Relaxed structures from a DFT study of these cases:
- bis(cyclopentadienyl)cobalt adsorbed on a full inhibitor layer of acetic acid (bound by AcOH → C2H3O2* + ½ H2; 6.7 per nm²) on bare Cu(111)
- bis(cyclopentadienyl)cobalt adsorbed on a full inhibitor layer of acetic acid (bound by AcOH → C2H3O2* + ½ H2; 6.7 per nm²), less one molecule per cell, on bare Cu(111)
- the reaction CoCp2 → C10H9Co* + H* (by C-H scission; CoCp2 = bis(cyclopentadienyl)cobalt) at a full inhibitor layer of acetic acid (bound by AcOH → C2H3O2* + ½ H2; 6.7 per nm²), less one molecule per cell, on bare Cu(111)

They can include metastable forms and reference structures, such as a clean host or a free molecule. Learned potentials proposed many of the starting structures, and made any amorphous part.

A slab (C30CoCu108H40O20, net moment 0.8 μB), relaxed in r2SCAN+rVV10 with the first 54 atoms held:
199
Lattice="13.0813 0 0 -6.5407 11.3288 0 0 0 30" pbc="T T F"
Cu 2.907 0 6
Cu 7.267 0 6
Cu 11.628 0 6
Cu 0.727 1.259 6
Cu 5.087 1.259 6
Cu 9.448 1.259 6
Cu -1.454 2.518 6
Cu 2.907 2.518 6
Cu 7.267 2.518 6
Cu 0.727 3.776 6
Cu 5.087 3.776 6
Cu 9.448 3.776 6
Cu -1.454 5.035 6
Cu 2.907 5.035 6
Cu 7.267 5.035 6
Cu -3.634 6.294 6
Cu 0.727 6.294 6
Cu 5.087 6.294 6
Cu -1.454 7.553 6
Cu 2.907 7.553 6
Cu 7.267 7.553 6
Cu -3.634 8.811 6
Cu 0.727 8.811 6
Cu 5.087 8.811 6
Cu -5.814 10.07 6
Cu -1.453 10.07 6
Cu 2.907 10.07 6
Cu 1.454 0 8.056
Cu 5.814 0 8.056
Cu 10.174 0 8.056
Cu -0.727 1.259 8.056
Cu 3.634 1.259 8.056
Cu 7.994 1.259 8.056
Cu 1.454 2.518 8.056
Cu 5.814 2.518 8.056
Cu 10.174 2.518 8.056
Cu -0.727 3.776 8.056
Cu 3.634 3.776 8.056
Cu 7.994 3.776 8.056
Cu -2.907 5.035 8.056
Cu 1.454 5.035 8.056
Cu 5.814 5.035 8.056
Cu -0.727 6.294 8.056
Cu 3.634 6.294 8.056
Cu 7.994 6.294 8.056
Cu -2.907 7.553 8.056
Cu 1.454 7.553 8.056
Cu 5.814 7.553 8.056
Cu -5.087 8.811 8.056
Cu -0.727 8.811 8.056
Cu 3.634 8.811 8.056
Cu -2.907 10.07 8.056
Cu 1.454 10.07 8.056
Cu 5.814 10.07 8.056
Cu 6.512 1.241 10.057
Cu 10.899 1.242 10.148
Cu 4.343 2.49 10.141
Cu 8.737 2.495 10.083
Cu 2.158 3.734 10.085
Cu 6.536 3.758 10.063
Cu 10.895 3.754 10.146
Cu -0.018 5.001 10.119
Cu 4.36 5.019 10.075
Cu 8.694 5.003 10.084
Cu -2.181 6.272 10.069
Cu 2.159 6.291 10.086
Cu 6.52 6.288 10.123
Cu -0.006 7.539 10.054
Cu 4.351 7.541 10.138
Cu 8.697 7.563 10.084
Cu -2.208 8.806 10.135
Cu 2.197 8.804 10.084
Cu 6.534 8.798 10.148
Cu -0.025 10.05 10.057
Cu -2.202 11.312 10.131
Cu 2.204 11.315 10.1
Cu 2.17 1.244 10.155
Cu -0.005 2.489 10.166
Cu -4.379 10.053 10.172
Cu 4.363 10.061 10.154
Cu 6.538 11.311 10.179
Cu 7.258 2.458 12.02
Cu 2.896 5.032 12.012
Cu 9.439 6.257 11.998
Cu 0.721 8.821 12.025
Cu 0.712 11.302 12.01
Cu 5.113 3.749 12.088
Cu 9.396 3.778 12.148
Cu 7.243 4.982 12.124
Cu 0.71 6.296 12.095
Cu -1.443 7.531 12.067
Cu 0.759 1.242 12.226
Cu 5.114 1.237 12.179
Cu 9.391 1.257 12.175
Cu 11.619 2.517 12.184
Cu 2.94 2.553 12.195
Cu 0.725 3.792 12.165
Cu -1.52 5.019 12.17
Cu 5.018 6.271 12.167
Cu 2.847 7.522 12.152
Cu 7.27 7.477 12.158
Cu -3.614 8.744 12.218
Cu 5.065 8.78 12.16
Cu -1.427 10.035 12.156
Cu 7.262 10.016 12.23
Cu 2.856 10.053 12.172
Cu -3.61 11.291 12.167
Cu 5.046 11.327 12.204
O 6.16 4.139 13.833
O -0.316 7.146 13.759
O 8.704 1.58 14.042
O 1.13 4.306 14.044
O 7.724 6.908 14.037
O 2.968 0.059 14.107
O 11.451 0.207 14.147
O 5.643 1.071 14.09
O 11.603 2.445 14.131
O 3.115 3.257 14.106
O 9.027 3.802 14.096
O 4.887 5.95 14.143
O 2.535 7.598 14.097
O -3.43 8.063 14.118
O 5.168 8.739 14.094
O 2.381 9.842 14.082
O -0.911 10.148 14.058
O 1.077 1.26 14.174
O -1.597 5.358 14.154
O 7.166 9.751 14.188
C -0.877 6.296 14.543
C 8.768 2.698 14.638
C 2.18 3.925 14.633
C 5.56 4.995 14.576
C 8.787 7.29 14.614
C -0.761 11.266 14.628
C 2.071 0.702 14.711
C 11.558 1.328 14.71
C 2.461 8.721 14.661
C 6.164 9.198 14.711
H 9.405 5.687 15.801
C -0.613 6.494 16.002
C 9.042 6.705 15.976
H 0.793 11.271 16.029
C 8.469 2.684 16.113
C 2.332 4.355 16.067
C 5.705 4.808 16.057
H 2.659 5.399 16.051
C -0.299 11.238 16.059
C 2.217 0.813 16.204
C 11.635 1.317 16.215
H 7.384 2.655 16.219
H 0.467 6.509 16.152
C 2.423 8.737 16.168
C 6.141 9.045 16.209
H 5.399 3.794 16.317
H 6.759 4.914 16.311
H -1.005 7.47 16.299
H -0.491 0.873 16.497
H 3.269 0.938 16.458
H 8.112 6.649 16.54
H -3.288 7.266 16.524
H 5.866 8.018 16.454
H 1.376 8.699 16.479
H 2.857 9.663 16.544
H 10.845 0.683 16.619
H 5.882 0.784 16.6
H 1.63 1.64 16.597
H 8.872 1.786 16.574
H 11.566 2.325 16.619
H 8.855 3.576 16.602
H 3.074 3.754 16.585
H 1.369 4.303 16.575
H 5.111 5.538 16.602
H -1.068 5.7 16.589
H 2.947 7.872 16.571
H 7.103 9.301 16.648
H 5.37 9.703 16.615
H -0.608 10.317 16.551
H -4.669 11.211 16.659
H -2.756 9.409 17.045
C -3.049 9.609 18.067
H -4.665 8.123 18.445
H 0.164 8.034 18.465
H -1.687 11.298 18.639
H -1.722 6.133 18.767
C -4.071 8.954 18.789
C -2.489 10.631 18.913
C -0.424 7.859 19.353
C -1.402 6.836 19.518
Co -2.219 8.764 19.766
C -4.093 9.516 20.102
C -3.165 10.603 20.151
C -0.299 8.577 20.587
C -1.966 7.002 20.805
H 0.365 9.407 20.772
H -4.737 9.202 20.909
H -2.957 11.225 21.007
H -2.776 6.424 21.221
C -1.267 8.066 21.475
H -1.472 8.423 22.472

A slab (C30CoCu108H40O20, net moment 0.9 μB), relaxed in r2SCAN+rVV10 with the first 54 atoms held:
199
Lattice="13.0813 0 0 -6.5407 11.3288 0 0 0 30" pbc="T T F"
Cu 2.907 0 6
Cu 7.267 0 6
Cu 11.628 0 6
Cu 0.727 1.259 6
Cu 5.087 1.259 6
Cu 9.448 1.259 6
Cu -1.454 2.518 6
Cu 2.907 2.518 6
Cu 7.267 2.518 6
Cu 0.727 3.776 6
Cu 5.087 3.776 6
Cu 9.448 3.776 6
Cu -1.454 5.035 6
Cu 2.907 5.035 6
Cu 7.267 5.035 6
Cu -3.634 6.294 6
Cu 0.727 6.294 6
Cu 5.087 6.294 6
Cu -1.454 7.553 6
Cu 2.907 7.553 6
Cu 7.267 7.553 6
Cu -3.634 8.811 6
Cu 0.727 8.811 6
Cu 5.087 8.811 6
Cu -5.814 10.07 6
Cu -1.453 10.07 6
Cu 2.907 10.07 6
Cu 1.454 0 8.056
Cu 5.814 0 8.056
Cu 10.174 0 8.056
Cu -0.727 1.259 8.056
Cu 3.634 1.259 8.056
Cu 7.994 1.259 8.056
Cu 1.454 2.518 8.056
Cu 5.814 2.518 8.056
Cu 10.174 2.518 8.056
Cu -0.727 3.776 8.056
Cu 3.634 3.776 8.056
Cu 7.994 3.776 8.056
Cu -2.907 5.035 8.056
Cu 1.454 5.035 8.056
Cu 5.814 5.035 8.056
Cu -0.727 6.294 8.056
Cu 3.634 6.294 8.056
Cu 7.994 6.294 8.056
Cu -2.907 7.553 8.056
Cu 1.454 7.553 8.056
Cu 5.814 7.553 8.056
Cu -5.087 8.811 8.056
Cu -0.727 8.811 8.056
Cu 3.634 8.811 8.056
Cu -2.907 10.07 8.056
Cu 1.454 10.07 8.056
Cu 5.814 10.07 8.056
Cu 6.51 1.244 10.062
Cu 10.902 1.243 10.135
Cu 4.339 2.49 10.141
Cu 8.735 2.505 10.08
Cu 2.155 3.73 10.084
Cu 6.54 3.749 10.075
Cu 10.896 3.759 10.149
Cu -0.02 5.003 10.123
Cu 4.362 5.012 10.075
Cu 8.696 5.008 10.083
Cu -2.175 6.276 10.071
Cu 2.157 6.28 10.082
Cu 6.519 6.285 10.119
Cu 0.002 7.549 10.072
Cu 4.35 7.535 10.131
Cu 8.695 7.561 10.081
Cu -2.21 8.805 10.132
Cu 2.191 8.791 10.085
Cu 6.534 8.796 10.146
Cu -0.025 10.043 10.066
Cu 4.363 10.061 10.139
Cu -2.206 11.311 10.129
Cu 2.194 11.314 10.082
Cu 2.168 1.243 10.156
Cu -0.006 2.49 10.165
Cu -4.384 10.051 10.171
Cu 6.536 11.31 10.182
Cu 2.9 5.015 12.008
Cu 9.445 6.266 11.997
Cu 0.706 11.307 12.004
Cu 9.414 1.252 12.127
Cu 7.274 2.448 12.051
Cu 5.119 3.742 12.094
Cu 9.407 3.797 12.15
Cu 7.249 4.984 12.119
Cu 0.711 6.293 12.101
Cu -1.436 7.541 12.073
Cu 2.858 7.487 12.137
Cu 0.742 8.835 12.08
Cu 5.052 8.776 12.144
Cu -1.434 10.039 12.149
Cu 2.876 10.052 12.126
Cu 0.741 1.243 12.227
Cu 5.108 1.236 12.172
Cu 2.934 2.545 12.196
Cu 11.612 2.519 12.18
Cu 0.723 3.79 12.166
Cu -1.511 5.028 12.185
Cu 5.026 6.26 12.162
Cu 7.264 7.474 12.153
Cu -3.626 8.747 12.206
Cu 7.242 10.014 12.235
Cu -3.629 11.291 12.165
Cu 5.034 11.324 12.211
O 6.161 4.129 13.844
O -0.311 7.158 13.766
O 8.466 1.668 13.891
O 2.004 9.667 13.91
O 1.127 4.296 14.047
O 7.689 6.917 14.041
O 2.899 0.034 14.106
O 5.536 1.079 14.097
O 11.547 2.437 14.127
O 3.098 3.22 14.112
O 9.03 3.825 14.123
O 4.897 5.948 14.141
O 2.548 7.503 14.11
O -3.461 8.066 14.097
O 5.091 8.76 14.08
O -1.015 10.156 14.061
O 11.317 0.206 14.166
O 1.014 1.244 14.189
O -1.594 5.377 14.178
O 7.102 9.744 14.198
C 8.657 2.725 14.586
C 2.171 3.901 14.637
C 5.57 4.997 14.58
C -0.88 6.321 14.562
C 8.757 7.301 14.607
C 2.308 8.631 14.594
C -0.915 11.273 14.642
C 2.001 0.668 14.716
C 11.464 1.331 14.717
C 6.094 9.187 14.706
H 9.288 5.688 15.83
H 2.669 5.374 16.049
C -0.625 6.553 16.02
C 9.024 6.739 15.976
C 8.37 2.596 16.053
C 2.33 4.334 16.07
C 5.725 4.83 16.063
C 2.342 8.81 16.084
C -0.592 11.237 16.112
C 2.137 0.73 16.215
C 11.564 1.344 16.222
H 7.287 2.525 16.161
H 0.453 6.52 16.181
C 6.07 8.995 16.199
H 0.496 11.186 16.2
H 5.423 3.82 16.342
H 6.781 4.945 16.311
H -0.965 7.559 16.28
H 2.866 9.739 16.313
H 8.797 1.67 16.433
H 5.686 7.998 16.421
H 3.192 0.749 16.483
H -0.505 1.024 16.474
H -3.232 7.256 16.453
H 1.318 8.902 16.452
H 5.607 0.816 16.609
H 1.623 1.597 16.625
H 11.401 2.345 16.616
H 8.746 3.45 16.61
H 3.069 3.727 16.586
H 1.368 4.295 16.579
H 5.132 5.567 16.6
H -1.124 5.807 16.633
H 8.126 6.796 16.591
H 2.832 7.966 16.566
H 7.06 9.13 16.632
H 5.383 9.724 16.635
H -1.021 10.353 16.58
H -4.846 11.152 16.635
H 10.866 0.633 16.663
H -3.381 9.425 17.222
C -3.086 9.378 18.26
H 6.687 10.923 18.368
H 3.927 0.185 18.735
H -3.401 7.243 18.804
H 6.351 8.334 19.013
C -3.095 8.238 19.089
C -2.686 10.49 19.071
C 6.884 10.472 19.328
C 6.694 9.118 19.67
Co -4.368 9.668 19.91
C -2.654 8.635 20.401
C -2.341 10.013 20.369
H 1.112 0.878 20.525
C -5.683 11.159 20.483
C 7.144 8.953 21.019
H -2.003 10.613 21.199
H -2.567 7.983 21.256
C -5.578 10.232 21.543
H 7.163 8.021 21.564
H -5.2 10.43 22.534

A slab (C30CoCu108H40O20, net moment 1 μB), relaxed in r2SCAN+rVV10 with the first 54 atoms held:
199
Lattice="13.0813 0 0 -6.5407 11.3288 0 0 0 30" pbc="T T F"
Cu 2.907 0 6
Cu 7.267 0 6
Cu 11.628 0 6
Cu 0.727 1.259 6
Cu 5.087 1.259 6
Cu 9.448 1.259 6
Cu -1.454 2.518 6
Cu 2.907 2.518 6
Cu 7.267 2.518 6
Cu 0.727 3.776 6
Cu 5.087 3.776 6
Cu 9.448 3.776 6
Cu -1.454 5.035 6
Cu 2.907 5.035 6
Cu 7.267 5.035 6
Cu -3.634 6.294 6
Cu 0.727 6.294 6
Cu 5.087 6.294 6
Cu -1.454 7.553 6
Cu 2.907 7.553 6
Cu 7.267 7.553 6
Cu -3.634 8.811 6
Cu 0.727 8.811 6
Cu 5.087 8.811 6
Cu -5.814 10.07 6
Cu -1.453 10.07 6
Cu 2.907 10.07 6
Cu 1.454 0 8.056
Cu 5.814 0 8.056
Cu 10.174 0 8.056
Cu -0.727 1.259 8.056
Cu 3.634 1.259 8.056
Cu 7.994 1.259 8.056
Cu 1.454 2.518 8.056
Cu 5.814 2.518 8.056
Cu 10.174 2.518 8.056
Cu -0.727 3.776 8.056
Cu 3.634 3.776 8.056
Cu 7.994 3.776 8.056
Cu -2.907 5.035 8.056
Cu 1.454 5.035 8.056
Cu 5.814 5.035 8.056
Cu -0.727 6.294 8.056
Cu 3.634 6.294 8.056
Cu 7.994 6.294 8.056
Cu -2.907 7.553 8.056
Cu 1.454 7.553 8.056
Cu 5.814 7.553 8.056
Cu -5.087 8.811 8.056
Cu -0.727 8.811 8.056
Cu 3.634 8.811 8.056
Cu -2.907 10.07 8.056
Cu 1.454 10.07 8.056
Cu 5.814 10.07 8.056
Cu 6.517 1.223 10.058
Cu 10.897 1.245 10.149
Cu 4.347 2.49 10.13
Cu 8.739 2.495 10.081
Cu 2.16 3.733 10.077
Cu 6.536 3.75 10.06
Cu 10.901 3.758 10.137
Cu -0.008 5.016 10.124
Cu 4.361 5.017 10.071
Cu 8.695 5.003 10.072
Cu -2.169 6.284 10.062
Cu 2.153 6.299 10.075
Cu 6.516 6.289 10.123
Cu 4.339 7.546 10.129
Cu 0.009 7.557 10.071
Cu 8.693 7.56 10.075
Cu -2.195 8.806 10.129
Cu 2.158 8.806 10.106
Cu 6.529 8.798 10.15
Cu -0.014 10.019 10.093
Cu 4.35 10.06 10.149
Cu -2.196 11.298 10.14
Cu 2.199 11.312 10.092
Cu 2.179 1.236 10.16
Cu 0 2.492 10.164
Cu -4.389 10.056 10.168
Cu 6.531 11.308 10.181
Cu 7.256 2.451 12.015
Cu 2.892 5.046 11.992
Cu 9.444 6.258 11.976
Cu 0.72 11.275 12
Cu 5.107 1.23 12.148
Cu 5.113 3.756 12.088
Cu 9.402 3.78 12.128
Cu -1.508 5.031 12.143
Cu 7.248 4.98 12.103
Cu 0.715 6.341 12.096
Cu 2.846 7.538 12.111
Cu -1.428 7.553 12.054
Cu 5.064 8.782 12.148
Cu 2.836 10.046 12.13
Cu 11.584 0.002 12.205
Cu 0.77 1.231 12.21
Cu 9.384 1.259 12.184
Cu -1.455 2.523 12.18
Cu 2.946 2.551 12.179
Cu 0.734 3.798 12.162
Cu 5.021 6.276 12.155
Cu 7.279 7.476 12.164
Cu -3.613 8.744 12.169
Cu -1.405 10.034 12.168
Cu 7.262 10.008 12.249
Cu -3.607 11.276 12.196
O -0.354 7.217 13.736
O 6.174 4.166 13.839
O 1.196 4.346 14.029
O 2.462 7.619 14.018
O 2.275 9.861 13.989
O 5.64 1.156 14.077
O 8.752 1.628 14.089
O 11.632 2.46 14.136
O 3.146 3.235 14.106
O 9.064 3.851 14.08
O -1.563 5.369 14.11
O 4.887 5.97 14.137
O 7.736 6.924 14.092
O 5.112 8.761 14.083
O 11.445 0.225 14.156
O 1.107 1.269 14.174
O -3.495 8.167 14.195
O 7.117 9.757 14.236
O -0.941 10.235 14.159
O -3.607 11.311 14.238
C -0.848 6.312 14.504
C 2.251 3.97 14.613
C 5.589 5.037 14.573
C 2.331 8.742 14.571
C 5.863 0.069 14.652
C 11.57 1.346 14.716
C 8.845 2.756 14.656
C 8.773 7.299 14.682
C 6.078 9.239 14.726
C 2.068 0.749 14.775
Cu -2.643 9.637 15.178
H 7.624 0.266 15.726
H 9.425 5.609 15.688
H 2.782 5.533 15.908
C 6.57 0.115 15.973
C 2.461 4.492 16.01
C -0.52 6.435 15.958
C 9.135 6.626 15.97
C 5.794 4.905 16.054
H 0.563 6.457 16.057
C 2.215 8.752 16.075
C 2.254 1.09 16.231
C 11.67 1.339 16.221
C 8.646 2.791 16.151
C 5.999 9.13 16.229
H 7.577 2.895 16.338
H 6.859 5.019 16.254
H -0.906 7.387 16.327
H 1.159 8.673 16.335
H 3.302 1.344 16.402
H 5.504 3.901 16.37
H -0.407 1.001 16.479
H 1.623 1.931 16.505
H 3.229 3.929 16.533
H -0.943 5.609 16.526
H -3.122 7.121 16.471
H 2.74 7.897 16.499
H 6.632 8.297 16.545
H 4.978 8.935 16.547
H 2.605 9.686 16.477
H -0.073 10.513 16.518
H 10.96 0.628 16.644
H 6.226 0.961 16.569
H 8.982 1.866 16.611
H 11.518 2.337 16.628
H 9.162 3.643 16.59
H 1.524 4.47 16.564
H 5.227 5.657 16.597
H 8.273 6.571 16.634
H 6.368 10.045 16.692
H -2.411 10.629 16.792
H 2.001 0.236 16.86
C -2.588 9.651 17.274
H -4.807 9.669 17.619
C -3.833 9.311 17.909
H -0.509 9.135 17.978
C -1.577 9.02 18.09
H 4.253 1.547 18.852
C -3.598 8.315 18.907
C -2.202 8.126 19.011
Co -2.695 10.104 19.419
H -4.359 7.814 19.486
C 4.094 0.853 19.663
H -1.692 7.463 19.693
H 1.871 0.733 19.806
H 6.158 0.176 20.173
C 2.84 0.409 20.155
C 5.094 0.114 20.35
C -3.467 10.814 21.236
C -2.078 10.641 21.363
H -4.23 10.316 21.813
H -1.574 9.982 22.051

A slab (C30CoCu108H40O20, net moment 1.4 μB), relaxed in r2SCAN+rVV10 with the first 54 atoms held:
199
Lattice="13.0813 0 0 -6.5407 11.3288 0 0 0 30" pbc="T T F"
Cu 2.907 0 6
Cu 7.267 0 6
Cu 11.628 0 6
Cu 0.727 1.259 6
Cu 5.087 1.259 6
Cu 9.448 1.259 6
Cu -1.454 2.518 6
Cu 2.907 2.518 6
Cu 7.267 2.518 6
Cu 0.727 3.776 6
Cu 5.087 3.776 6
Cu 9.448 3.776 6
Cu -1.454 5.035 6
Cu 2.907 5.035 6
Cu 7.267 5.035 6
Cu -3.634 6.294 6
Cu 0.727 6.294 6
Cu 5.087 6.294 6
Cu -1.454 7.553 6
Cu 2.907 7.553 6
Cu 7.267 7.553 6
Cu -3.634 8.811 6
Cu 0.727 8.811 6
Cu 5.087 8.811 6
Cu -5.814 10.07 6
Cu -1.453 10.07 6
Cu 2.907 10.07 6
Cu 1.454 0 8.056
Cu 5.814 0 8.056
Cu 10.174 0 8.056
Cu -0.727 1.259 8.056
Cu 3.634 1.259 8.056
Cu 7.994 1.259 8.056
Cu 1.454 2.518 8.056
Cu 5.814 2.518 8.056
Cu 10.174 2.518 8.056
Cu -0.727 3.776 8.056
Cu 3.634 3.776 8.056
Cu 7.994 3.776 8.056
Cu -2.907 5.035 8.056
Cu 1.454 5.035 8.056
Cu 5.814 5.035 8.056
Cu -0.727 6.294 8.056
Cu 3.634 6.294 8.056
Cu 7.994 6.294 8.056
Cu -2.907 7.553 8.056
Cu 1.454 7.553 8.056
Cu 5.814 7.553 8.056
Cu -5.087 8.811 8.056
Cu -0.727 8.811 8.056
Cu 3.634 8.811 8.056
Cu -2.907 10.07 8.056
Cu 1.454 10.07 8.056
Cu 5.814 10.07 8.056
Cu 6.529 1.217 10.085
Cu 10.898 1.241 10.132
Cu 4.352 2.492 10.125
Cu 8.74 2.513 10.081
Cu 2.17 3.735 10.079
Cu 6.556 3.744 10.079
Cu 10.901 3.758 10.138
Cu 0.004 5.015 10.099
Cu 4.363 5.01 10.068
Cu 8.71 5.034 10.125
Cu -2.189 6.285 10.085
Cu 2.161 6.291 10.074
Cu 6.506 6.278 10.127
Cu 4.337 7.547 10.123
Cu 8.68 7.537 10.085
Cu 0.01 7.551 10.091
Cu -2.182 8.799 10.093
Cu 2.158 8.814 10.099
Cu -0.003 10.026 10.068
Cu -4.404 10.069 10.119
Cu 4.352 10.063 10.143
Cu -2.2 11.316 10.109
Cu 2.172 11.312 10.111
Cu 2.17 1.246 10.161
Cu 0.003 2.484 10.162
Cu 6.53 8.792 10.15
Cu 6.53 11.31 10.194
Cu 2.898 5.026 12.011
Cu 5.094 1.261 12.143
Cu 9.417 1.251 12.123
Cu 7.286 2.432 12.052
Cu 5.128 3.75 12.08
Cu 0.747 3.771 12.139
Cu -1.458 5.017 12.101
Cu 7.239 4.985 12.133
Cu -3.618 6.319 12.105
Cu 0.749 6.306 12.096
Cu 4.987 6.273 12.149
Cu 2.819 7.55 12.091
Cu -1.431 7.603 12.072
Cu -3.631 8.789 12.058
Cu 5.047 8.773 12.14
Cu -1.458 10.018 12.092
Cu 2.867 10.049 12.132
Cu 0.7 11.193 12.069
Cu -3.617 11.275 12.147
Cu 11.596 0.005 12.21
Cu -1.457 2.528 12.174
Cu 2.945 2.544 12.187
Cu 9.436 3.819 12.159
Cu 7.245 7.458 12.184
Cu 7.258 9.98 12.248
Cu 0.767 1.219 12.257
O -0.791 6.37 13.586
O -0.357 10.444 13.732
O 8.369 1.729 13.867
O 6.072 4.167 13.87
O 2.186 7.641 13.931
O 1.127 4.188 14.034
O -3.502 6.794 14.035
O 2.441 9.874 14.023
O 5.439 1.194 14.124
O 11.594 2.464 14.131
O 3.098 3.12 14.128
O 4.634 5.868 14.101
O 5.075 8.715 14.069
O -3.586 11.202 14.095
O 11.392 0.232 14.162
O 1.101 1.133 14.23
O 9.045 3.843 14.155
O 7.352 6.855 14.158
O 7.096 9.673 14.221
C 5.865 0.089 14.512
C 2.289 8.743 14.549
C 8.609 2.754 14.592
C 5.379 4.982 14.574
C 2.071 0.509 14.734
C 11.51 1.353 14.721
C 2.142 3.753 14.651
C 8.494 6.814 14.681
C 6.053 9.168 14.716
C -0.996 6.489 14.852
H -2.29 4.849 15.157
H -0.605 4.499 15.419
O -0.86 7.606 15.404
C -1.373 5.253 15.592
C -0.472 11.164 15.973
C 8.301 2.608 16.053
C 2.202 4.072 16.121
C 5.493 4.831 16.063
C 2.226 8.677 16.051
H 0.592 10.993 16.146
C 2.217 0.501 16.233
C 11.556 1.364 16.228
H 7.215 2.62 16.153
H 2.436 5.135 16.22
C 8.613 6.77 16.181
C 5.926 9.097 16.215
H -0.997 10.241 16.244
H 5.199 3.816 16.333
H 6.537 4.962 16.346
H 8.657 1.645 16.414
H 2.775 7.801 16.398
H 1.182 8.571 16.353
H 3.266 0.638 16.497
H -0.551 0.979 16.532
H 8.932 5.765 16.469
H -3.679 7.46 16.495
H 5.536 8.118 16.495
H 2.639 9.584 16.49
H 5.196 9.847 16.523
H 5.714 0.669 16.575
H 10.795 0.697 16.632
H 11.428 2.372 16.618
H 8.733 3.42 16.636
H 2.963 3.486 16.627
H 1.228 3.902 16.581
H 4.87 5.556 16.582
H -4.644 10.852 16.598
H 1.61 1.273 16.702
H -1.512 5.457 16.655
H 7.674 7.014 16.67
H 6.873 9.29 16.714
Cu -1.346 8.064 17.152
H 0.631 6.457 17.363
H -2.912 9.485 17.631
C 0.507 6.564 18.43
C -2.413 9.071 18.515
H -0.949 4.95 18.949
H 1.872 8.26 18.929
H -0.875 10.642 19.002
H -3.759 7.368 19.114
C -0.302 5.751 19.272
C 1.189 7.495 19.265
C -1.503 9.835 19.35
C -3.026 8.104 19.407
Co -0.907 7.785 19.519
C -0.062 6.135 20.628
C 0.858 7.203 20.623
C -2.554 8.322 20.721
C -1.617 9.394 20.686
H -0.534 5.703 21.496
H 1.215 7.74 21.488
H -1.06 9.776 21.528
H -2.833 7.753 21.594
